Relaxed structures: 4H SiC(0001)B on P63mc AlN(0001)A

4 cells of SiC(0001)B on 4 of AlN(0001)A, with [2-1-10] along [11-20]; the film is strained by +0.9% and +0.9% in the plane and −0.1% along its normal. The learned potential PET-MAD placed the film on the substrate, for up to three pairs of terminations. DFT then relaxed up to 6 Å on each side of the interface, with the rest of the substrate held and the rest of the film rigid, and the same atoms of each slab alone.

The interface (36 Al, 40 C, 36 N and 40 Si atoms), relaxed in r2SCAN+rVV10:
152
Lattice="6.2031 0 0 -3.1016 5.3721 0 0 0 60.48" pbc="T T F"
Al 4.652 2.683 7.147
N 4.652 1.018 7.988
N -0.111 3.517 7.991
N 3.21 3.516 7.991
N 1.548 0.893 8.232
Al 1.549 4.474 8.39
Al 0.085 1.739 8.748
Al 3.015 1.738 8.748
Al -1.552 4.575 8.748
N 1.549 4.475 10.405
N -0.009 1.795 10.612
N 3.11 1.794 10.612
N -1.552 4.465 10.612
Al 4.651 0.88 11.148
Al 0.01 3.589 11.148
Al 3.088 3.586 11.146
Al 1.55 0.893 11.165
N 1.551 0.895 13.042
N 4.652 0.895 13.042
N 0 3.581 13.042
N 3.102 3.581 13.042
Al 0 1.791 13.63
Al 3.102 1.791 13.63
Al -1.551 4.477 13.63
Al 1.551 4.477 13.63
N 0 1.791 15.528
N 3.102 1.791 15.528
N -1.551 4.477 15.528
N 1.551 4.477 15.528
Al 1.551 0.895 16.116
Al 4.652 0.895 16.116
Al 0 3.581 16.116
Al 3.102 3.581 16.116
N 1.551 0.895 18.014
N 4.652 0.895 18.014
N 0 3.581 18.014
N 3.102 3.581 18.014
Al 0 1.791 18.602
Al 3.102 1.791 18.602
Al -1.551 4.477 18.602
Al 1.551 4.477 18.602
N 0 1.791 20.5
N 3.102 1.791 20.5
N -1.551 4.477 20.5
N 1.551 4.477 20.5
Al 1.551 0.895 21.088
Al 4.652 0.895 21.088
Al 0 3.581 21.088
Al 3.102 3.581 21.088
N 1.551 0.895 22.985
N 4.652 0.895 22.985
N 0 3.581 22.985
N 3.102 3.581 22.985
Al -0.001 1.791 23.579
Al 3.103 1.791 23.579
Al -1.551 4.475 23.579
Al 1.551 4.477 23.563
N 1.551 4.477 25.447
N -0.005 1.794 25.48
N 3.107 1.794 25.48
N -1.551 4.471 25.48
Al 1.551 0.896 26.071
Al 4.652 0.88 26.057
Al 0.013 3.59 26.057
Al 3.088 3.59 26.057
N 1.551 0.896 27.937
N 4.652 0.805 27.969
N 0.079 3.628 27.968
N 3.022 3.628 27.969
Al 0.024 1.777 28.609
Al 3.077 1.777 28.609
Al -1.551 4.506 28.609
Si 1.55 4.478 28.602
C 1.551 4.478 30.474
C -0.003 1.793 30.565
C 3.104 1.793 30.565
C -1.551 4.475 30.565
Si 0.01 0.007 31.149
Si 3.091 0.007 31.149
Si 1.55 2.675 31.149
Si -1.551 2.687 31.162
C -1.551 2.687 33.066
C 1.55 2.695 33.055
C 0.006 5.37 33.055
C 3.094 5.37 33.055
Si -0.003 1.794 33.661
Si 3.104 1.794 33.661
Si -1.551 4.475 33.661
Si 1.55 4.478 33.669
C 0 1.792 35.56
C 3.101 1.792 35.56
C -1.551 4.478 35.56
C 1.55 4.478 35.56
Si 1.55 0.896 36.185
Si 4.652 0.896 36.185
Si 0 3.582 36.185
Si 3.101 3.582 36.185
C 1.551 0.897 38.08
C 4.653 0.897 38.08
C 0 3.583 38.08
C 3.102 3.583 38.08
Si 0.001 1.793 38.697
Si 3.102 1.793 38.697
Si -1.55 4.479 38.697
Si 1.551 4.479 38.697
C 0.002 1.793 40.586
C 3.104 1.793 40.586
C -1.548 4.479 40.586
C 1.553 4.479 40.586
Si 0.002 0.002 41.211
Si 3.104 0.002 41.211
Si -1.548 2.688 41.211
Si 1.553 2.688 41.211
C 0.002 0.002 43.105
C 3.103 0.002 43.105
C -1.549 2.688 43.105
C 1.553 2.688 43.105
Si 0.001 1.792 43.722
Si 3.103 1.792 43.722
Si -1.549 4.478 43.722
Si 1.552 4.478 43.722
C 0 1.792 45.611
C 3.101 1.792 45.611
C -1.551 4.478 45.611
C 1.55 4.478 45.611
Si 1.55 0.896 46.236
Si 4.652 0.896 46.236
Si 0 3.582 46.236
Si 3.101 3.582 46.236
C 1.551 0.897 48.131
C 4.653 0.897 48.131
C 0 3.583 48.131
C 3.102 3.583 48.131
Si 0.001 1.793 48.748
Si 3.102 1.793 48.748
Si -1.55 4.479 48.748
Si 1.551 4.479 48.748
C -0.001 1.791 50.65
C 3.106 1.791 50.649
C -1.55 4.479 50.632
C 1.554 4.482 50.648
Si 1.553 2.689 51.178
Si -1.549 2.721 51.292
Si -3.072 5.358 51.294
Si -0.025 5.358 51.29
C 3.131 0.021 53.148
C 6.173 0.019 53.153
C 1.55 2.689 53.179
C 4.651 2.654 53.152
Si -0.05 1.763 53.389
Si 3.148 1.764 53.389
Si 1.549 4.535 53.39

The strained slab of 4H SiC(0001)B alone (40 C and 40 Si atoms), relaxed in r2SCAN+rVV10:
80
Lattice="6.2031 0 0 -3.1016 5.3721 0 0 0 38.4" pbc="T T F"
Si 0 3.585 7.336
C 0 1.903 8.224
C -1.457 4.426 8.224
C 1.457 4.426 8.224
C 3.101 1.794 8.308
Si 0 0.004 8.598
Si 3.102 0.116 8.917
Si 1.648 2.633 8.917
Si 4.554 2.633 8.918
C 0 0.003 10.625
C -1.545 2.693 10.793
C 1.545 2.693 10.793
C 0 5.369 10.793
Si 0 1.784 11.348
Si -1.559 4.485 11.348
Si 1.559 4.485 11.348
Si 3.102 1.794 11.379
C 0.001 1.794 13.25
C 3.102 1.794 13.25
C -1.55 4.48 13.25
C 1.552 4.48 13.25
Si 1.552 0.898 13.875
Si 4.653 0.898 13.875
Si 0.001 3.584 13.875
Si 3.102 3.584 13.875
C 1.553 0.899 15.77
C 4.654 0.899 15.77
C 0.002 3.585 15.77
C 3.103 3.585 15.77
Si 0.002 1.795 16.387
Si 3.103 1.795 16.387
Si -1.549 4.481 16.387
Si 1.553 4.481 16.387
C 0.004 1.795 18.276
C 3.105 1.795 18.276
C -1.547 4.481 18.276
C 1.555 4.481 18.276
Si 0.004 0.004 18.901
Si 3.105 0.004 18.901
Si -1.547 2.69 18.901
Si 1.555 2.69 18.901
C 0.003 0.004 20.795
C 3.105 0.004 20.795
C -1.548 2.69 20.795
C 1.554 2.69 20.795
Si 0.003 1.794 21.412
Si 3.104 1.794 21.412
Si -1.548 4.48 21.412
Si 1.554 4.48 21.412
C 0.001 1.794 23.301
C 3.102 1.794 23.301
C -1.55 4.48 23.301
C 1.552 4.48 23.301
Si 1.552 0.898 23.926
Si 4.653 0.898 23.926
Si 0.001 3.584 23.926
Si 3.102 3.584 23.926
C 1.553 0.899 25.821
C 4.654 0.899 25.821
C 0.002 3.585 25.821
C 3.103 3.585 25.821
Si 0.002 1.795 26.438
Si 3.103 1.795 26.438
Si -1.549 4.481 26.438
Si 1.553 4.481 26.438
C 0.001 1.793 28.34
C 3.107 1.793 28.339
C -1.548 4.481 28.322
C 1.555 4.484 28.338
Si 1.554 2.691 28.868
Si -1.548 2.723 28.982
Si -3.07 5.36 28.984
Si -0.024 5.36 28.98
C 3.133 0.023 30.838
C 6.174 0.021 30.843
C 4.653 2.656 30.842
C 1.551 2.691 30.869
Si -0.049 1.765 31.079
Si 3.15 1.766 31.079
Si 1.55 4.536 31.08

The interface (36 Al, 40 C, 36 N and 40 Si atoms), relaxed in r2SCAN+rVV10:
152
Lattice="6.2031 0 0 -3.1016 5.3721 0 0 0 60.48" pbc="T T F"
Al 4.652 2.683 7.119
N 4.652 1.018 7.96
N -0.111 3.517 7.963
N 3.21 3.516 7.963
N 1.548 0.893 8.205
Al 1.549 4.474 8.362
Al 0.085 1.739 8.721
Al 3.015 1.738 8.72
Al -1.552 4.575 8.72
N 1.549 4.475 10.378
N -0.009 1.795 10.584
N 3.11 1.794 10.584
N -1.552 4.465 10.584
Al 1.55 0.893 11.137
Al 4.651 0.88 11.12
Al 0.01 3.589 11.12
Al 3.088 3.586 11.118
N 1.551 0.895 13.014
N 4.652 0.895 13.014
N 0 3.581 13.014
N 3.102 3.581 13.014
Al 0 1.791 13.603
Al 3.102 1.791 13.603
Al -1.551 4.477 13.603
Al 1.551 4.477 13.603
N 0 1.791 15.5
N 3.102 1.791 15.5
N -1.551 4.477 15.5
N 1.551 4.477 15.5
Al 1.551 0.895 16.088
Al 4.652 0.895 16.088
Al 0 3.581 16.088
Al 3.102 3.581 16.088
N 1.551 0.895 17.986
N 4.652 0.895 17.986
N 0 3.581 17.986
N 3.102 3.581 17.986
Al 0 1.791 18.574
Al 3.102 1.791 18.574
Al -1.551 4.477 18.574
Al 1.551 4.477 18.574
N 0 1.791 20.472
N 3.102 1.791 20.472
N -1.551 4.477 20.472
N 1.551 4.477 20.472
Al 1.551 0.895 21.06
Al 4.652 0.895 21.06
Al 0 3.581 21.06
Al 3.102 3.581 21.06
N 1.551 0.895 22.958
N 4.652 0.895 22.958
N 0 3.581 22.958
N 3.102 3.581 22.958
Al 1.551 4.477 23.536
Al -0.001 1.791 23.552
Al 3.103 1.791 23.552
Al -1.551 4.475 23.552
N 1.551 4.477 25.419
N -0.006 1.794 25.452
N 3.107 1.794 25.452
N -1.551 4.471 25.453
Al 1.551 0.896 26.044
Al 4.652 0.88 26.03
Al 0.013 3.59 26.03
Al 3.088 3.59 26.03
N 4.652 0.805 27.941
N 1.55 0.896 27.909
N 0.078 3.628 27.941
N 3.023 3.628 27.941
Al 0.024 1.777 28.583
Al 3.077 1.777 28.583
Al -1.551 4.506 28.583
Si 1.551 4.478 28.574
C 1.55 4.478 30.447
C -0.003 1.794 30.539
C 3.104 1.794 30.539
C -1.551 4.475 30.539
Si 0.01 0.007 31.117
Si 3.09 0.007 31.117
Si -1.551 2.687 31.133
Si 1.55 2.675 31.117
C -1.551 2.687 33.033
C 1.55 2.696 33.017
C 0.007 5.369 33.017
C 3.093 5.369 33.017
Si 1.55 0.897 33.628
Si 4.652 0.898 33.638
Si -0.002 3.582 33.638
Si 3.102 3.582 33.638
C 1.55 0.897 35.538
C 4.652 0.897 35.538
C 0 3.583 35.538
C 3.101 3.583 35.538
Si -0.001 0.001 36.155
Si 3.101 0.001 36.155
Si -1.551 2.687 36.155
Si 1.55 2.687 36.155
C 3.099 0.001 38.044
C 6.201 0.001 38.044
C 1.548 2.687 38.044
C 4.65 2.687 38.044
Si -0.003 1.791 38.669
Si 3.099 1.791 38.669
Si -1.553 4.478 38.669
Si 1.548 4.478 38.669
C -0.002 1.792 40.564
C 3.1 1.792 40.564
C -1.552 4.478 40.564
C 1.549 4.478 40.564
Si -0.002 0.002 41.181
Si 3.1 0.002 41.181
Si -1.552 2.688 41.181
Si 1.549 2.688 41.181
C 0 0.002 43.069
C 3.102 0.002 43.069
C -1.55 2.688 43.069
C 1.551 2.688 43.069
Si 1.551 0.897 43.694
Si 4.653 0.897 43.694
Si 0 3.583 43.694
Si 3.102 3.583 43.694
C 1.55 0.897 45.589
C 4.652 0.897 45.589
C 0 3.583 45.589
C 3.101 3.583 45.589
Si -0.001 0.001 46.206
Si 3.101 0.001 46.206
Si -1.551 2.687 46.206
Si 1.55 2.687 46.206
C 3.099 0.001 48.095
C 6.201 0.001 48.095
C 1.548 2.687 48.095
C 4.65 2.687 48.095
Si -0.003 1.791 48.72
Si 3.099 1.791 48.72
Si -1.553 4.478 48.72
Si 1.548 4.478 48.72
C 0 1.789 50.627
C 3.096 1.789 50.627
C -1.554 4.48 50.627
C 1.548 4.477 50.603
Si 4.65 2.686 51.16
Si 0.003 0.004 51.252
Si 3.094 0.003 51.252
Si 1.549 2.68 51.252
C 1.552 2.731 53.134
C 0.04 5.348 53.134
C 3.066 5.351 53.137
C -1.55 2.683 53.174
Si 4.653 0.848 53.412
Si 0.04 3.603 53.412
Si 3.063 3.605 53.412

The strained slab of 4H SiC(0001)B alone (40 C and 40 Si atoms), relaxed in r2SCAN+rVV10:
80
Lattice="6.2031 0 0 -3.1016 5.3721 0 0 0 38.4" pbc="T T F"
Si 4.651 0.899 7.319
C -0.094 1.74 8.198
C 3.194 1.74 8.198
C 1.55 4.589 8.198
C -1.552 4.48 8.287
Si 1.55 2.69 8.568
Si -1.552 2.802 8.89
Si -3.005 5.32 8.89
Si -0.098 5.32 8.89
C 1.55 2.69 10.595
C 3.109 0.009 10.759
C 6.194 0.009 10.759
C 4.651 2.68 10.759
Si 1.55 0.912 11.33
Si 0.011 3.578 11.33
Si 3.089 3.578 11.33
Si 4.652 0.899 11.358
C 1.55 0.899 13.237
C 4.652 0.899 13.237
C 0 3.585 13.237
C 3.101 3.585 13.237
Si -0.001 0.003 13.853
Si 3.101 0.003 13.853
Si -1.552 2.689 13.853
Si 1.55 2.689 13.853
C 3.099 0.003 15.742
C 6.2 0.003 15.742
C 1.548 2.689 15.742
C 4.65 2.689 15.742
Si -0.003 1.794 16.367
Si 3.099 1.794 16.367
Si -1.554 4.48 16.367
Si 1.548 4.48 16.367
C -0.002 1.794 18.263
C 3.1 1.794 18.263
C -1.553 4.48 18.263
C 1.549 4.48 18.263
Si -0.002 0.004 18.879
Si 3.1 0.004 18.879
Si -1.553 2.69 18.879
Si 1.549 2.69 18.879
C 0 0.004 20.768
C 3.102 0.004 20.768
C -1.551 2.69 20.768
C 1.551 2.69 20.768
Si 1.551 0.899 21.393
Si 4.653 0.899 21.393
Si 0 3.585 21.393
Si 3.102 3.585 21.393
C 1.55 0.899 23.287
C 4.652 0.899 23.287
C 0 3.585 23.287
C 3.101 3.585 23.287
Si -0.001 0.003 23.904
Si 3.101 0.003 23.904
Si -1.552 2.689 23.904
Si 1.55 2.689 23.904
C 3.099 0.003 25.793
C 6.2 0.003 25.793
C 1.548 2.689 25.793
C 4.65 2.689 25.793
Si -0.003 1.794 26.418
Si 3.099 1.794 26.418
Si -1.554 4.48 26.418
Si 1.548 4.48 26.418
C 0 1.791 28.325
C 3.096 1.791 28.325
C -1.554 4.482 28.325
C 1.548 4.479 28.302
Si 1.548 2.682 28.95
Si 4.65 2.689 28.858
Si 0.003 0.006 28.951
Si 3.094 0.005 28.95
C 1.552 2.733 30.833
C 0.04 5.35 30.833
C 3.066 5.353 30.835
C -1.55 2.686 30.873
Si 4.653 0.85 31.11
Si 0.04 3.605 31.11
Si 3.063 3.607 31.11

The interface (36 Al, 40 C, 36 N and 40 Si atoms), relaxed in r2SCAN+rVV10:
152
Lattice="6.2031 0 0 -3.1016 5.3721 0 0 0 60.48" pbc="T T F"
N 1.55 0.866 7.046
N -0.026 3.592 7.046
N 3.122 3.594 7.043
Al -1.552 4.475 7.493
Al 0.213 1.912 7.579
Al 2.885 1.915 7.578
Al 1.548 4.227 7.578
N -0.023 1.776 9.434
N 3.123 1.777 9.432
N 1.55 4.501 9.432
N -1.551 4.476 9.462
Al 1.55 0.866 10.008
Al 4.651 0.894 10.033
Al -0.026 3.595 10.008
Al 3.126 3.595 10.008
N 1.551 0.895 11.905
N 4.652 0.895 11.905
N 0 3.581 11.905
N 3.102 3.581 11.905
Al 0 1.791 12.493
Al 3.102 1.791 12.493
Al -1.551 4.477 12.493
Al 1.551 4.477 12.493
N 0 1.791 14.39
N 3.102 1.791 14.39
N -1.551 4.477 14.39
N 1.551 4.477 14.39
Al 1.551 0.895 14.979
Al 4.652 0.895 14.979
Al 0 3.581 14.979
Al 3.102 3.581 14.979
N 1.551 0.895 16.876
N 4.652 0.895 16.876
N 0 3.581 16.876
N 3.102 3.581 16.876
Al 0 1.791 17.465
Al 3.102 1.791 17.465
Al -1.551 4.477 17.465
Al 1.551 4.477 17.465
N 0 1.791 19.362
N 3.102 1.791 19.362
N -1.551 4.477 19.362
N 1.551 4.477 19.362
Al 1.551 0.895 19.951
Al 4.652 0.895 19.951
Al 0 3.581 19.951
Al 3.102 3.581 19.951
N 1.551 0.895 21.848
N 4.652 0.895 21.848
N 0 3.581 21.848
N 3.102 3.581 21.848
Al 0 1.791 22.436
Al 3.102 1.791 22.436
Al -1.551 4.477 22.436
Al 1.551 4.477 22.436
N 0 1.791 24.33
N 3.102 1.789 24.331
N -1.549 4.479 24.331
N 1.549 4.479 24.331
Al 1.549 0.897 24.925
Al 4.654 0.897 24.925
Al 0 3.58 24.925
Al 3.101 3.582 24.919
N 1.543 0.901 26.823
N 4.659 0.901 26.823
N 0 3.574 26.823
N 3.101 3.583 26.799
Al 0 1.792 27.408
Al 3.101 1.799 27.417
Al -1.557 4.474 27.417
Al 1.556 4.475 27.417
N -0.001 1.792 29.435
C 3.101 1.8 29.427
C -1.559 4.474 29.427
C 1.557 4.474 29.427
Si 1.573 0.884 30.012
Si 4.629 0.884 30.012
Si -0.001 3.609 30.011
Si 3.1 3.583 30.022
C 1.538 0.903 31.904
C 4.664 0.904 31.904
C -0.001 3.569 31.903
C 3.101 3.583 31.927
Si 3.101 0.001 32.511
Si 1.553 2.689 32.53
Si 4.648 2.69 32.531
Si 3.101 5.37 32.531
C 0 0.003 34.433
C 3.102 0.002 34.419
C -1.55 2.687 34.433
C 1.55 2.687 34.433
Si 1.551 0.897 35.036
Si 4.653 0.897 35.036
Si 0 3.583 35.036
Si 3.102 3.583 35.036
C 1.55 0.899 36.925
C 4.652 0.899 36.925
C -0.001 3.585 36.925
C 3.101 3.585 36.925
Si -0.001 1.794 37.55
Si 3.101 1.794 37.55
Si -1.552 4.48 37.55
Si 1.55 4.48 37.55
C 0 1.794 39.445
C 3.102 1.794 39.445
C -1.551 4.48 39.445
C 1.551 4.48 39.445
Si 1.551 0.898 40.062
Si 4.653 0.898 40.062
Si 0 3.584 40.062
Si 3.102 3.584 40.062
C 1.552 0.897 41.95
C 4.654 0.897 41.95
C 0.001 3.583 41.95
C 3.103 3.583 41.95
Si 0.002 0.002 42.575
Si 3.103 0.002 42.575
Si -1.549 2.688 42.575
Si 1.552 2.688 42.575
C 0.001 0.002 44.47
C 3.102 0.002 44.47
C -1.55 2.688 44.47
C 1.551 2.688 44.47
Si 1.551 0.897 45.086
Si 4.653 0.897 45.086
Si 0 3.583 45.086
Si 3.102 3.583 45.086
C 1.55 0.899 46.976
C 4.652 0.899 46.976
C -0.001 3.585 46.976
C 3.101 3.585 46.976
Si -0.001 1.794 47.6
Si 3.101 1.794 47.6
Si -1.552 4.48 47.6
Si 1.55 4.48 47.6
C -0.002 1.773 49.496
C 3.1 1.795 49.546
C -1.569 4.491 49.496
C 1.568 4.491 49.496
Si -0.001 3.584 49.972
Si 1.544 0.896 50.138
Si 4.657 0.895 50.139
Si 3.102 3.594 50.138
C -0.001 3.587 51.755
C 1.537 0.892 52.116
C 4.665 0.891 52.12
C 3.1 3.602 52.116
Si -1.49 2.729 52.57
Si 1.488 2.727 52.568
Si -0.001 5.305 52.572
Si 0 0.005 52.807
C 0 3.586 53.455

The strained slab of 4H SiC(0001)B alone (40 C and 40 Si atoms), relaxed in r2SCAN+rVV10:
80
Lattice="6.2031 0 0 -3.1016 5.3721 0 0 0 38.4" pbc="T T F"
C 3.104 1.844 7.189
C -1.591 4.456 7.19
C 1.595 4.456 7.19
Si 1.792 0.761 7.717
Si 4.415 0.761 7.718
Si 3.104 3.585 7.743
Si 0.002 3.862 7.718
C 1.528 0.913 9.611
C 4.679 0.913 9.611
C 0.002 3.557 9.611
C 3.104 3.585 9.665
Si 3.104 0.004 10.217
Si 1.563 2.696 10.236
Si 4.644 2.696 10.237
Si 3.104 5.364 10.237
C 0.002 0.008 12.142
C 3.104 0.004 12.125
C -1.545 2.687 12.143
C 1.549 2.687 12.142
Si 1.553 0.899 12.745
Si 4.654 0.899 12.745
Si 0.002 3.585 12.745
Si 3.104 3.585 12.745
C 1.552 0.901 14.634
C 4.653 0.901 14.634
C 0.001 3.587 14.634
C 3.103 3.587 14.634
Si 0.001 1.796 15.259
Si 3.102 1.796 15.259
Si -1.55 4.482 15.259
Si 1.552 4.482 15.259
C 0.002 1.795 17.154
C 3.103 1.795 17.154
C -1.549 4.481 17.154
C 1.553 4.481 17.154
Si 1.553 0.9 17.771
Si 4.654 0.9 17.771
Si 0.002 3.586 17.771
Si 3.104 3.586 17.771
C 1.554 0.898 19.659
C 4.655 0.898 19.659
C 0.003 3.585 19.659
C 3.105 3.585 19.659
Si 0.003 0.003 20.284
Si 3.105 0.003 20.284
Si -1.548 2.689 20.284
Si 1.554 2.689 20.284
C 0.002 0.004 22.179
C 3.104 0.004 22.179
C -1.548 2.69 22.179
C 1.553 2.69 22.179
Si 1.553 0.899 22.796
Si 4.654 0.899 22.796
Si 0.002 3.585 22.796
Si 3.104 3.585 22.796
C 1.552 0.901 24.684
C 4.653 0.901 24.684
C 0.001 3.587 24.684
C 3.103 3.587 24.684
Si 0.001 1.796 25.31
Si 3.102 1.796 25.31
Si -1.55 4.482 25.31
Si 1.552 4.482 25.31
C 0 1.774 27.205
C -1.567 4.492 27.205
C 1.569 4.492 27.206
C 3.102 1.797 27.255
Si 0.001 3.585 27.681
Si 1.545 0.897 27.847
Si 4.659 0.897 27.848
Si 3.104 3.595 27.847
C 0.001 3.588 29.464
C 1.538 0.893 29.825
C 4.667 0.893 29.829
C 3.102 3.604 29.825
Si -1.488 2.73 30.279
Si 1.49 2.729 30.277
Si 0 5.307 30.281
Si 0.002 0.006 30.516
C 0.002 3.587 31.164
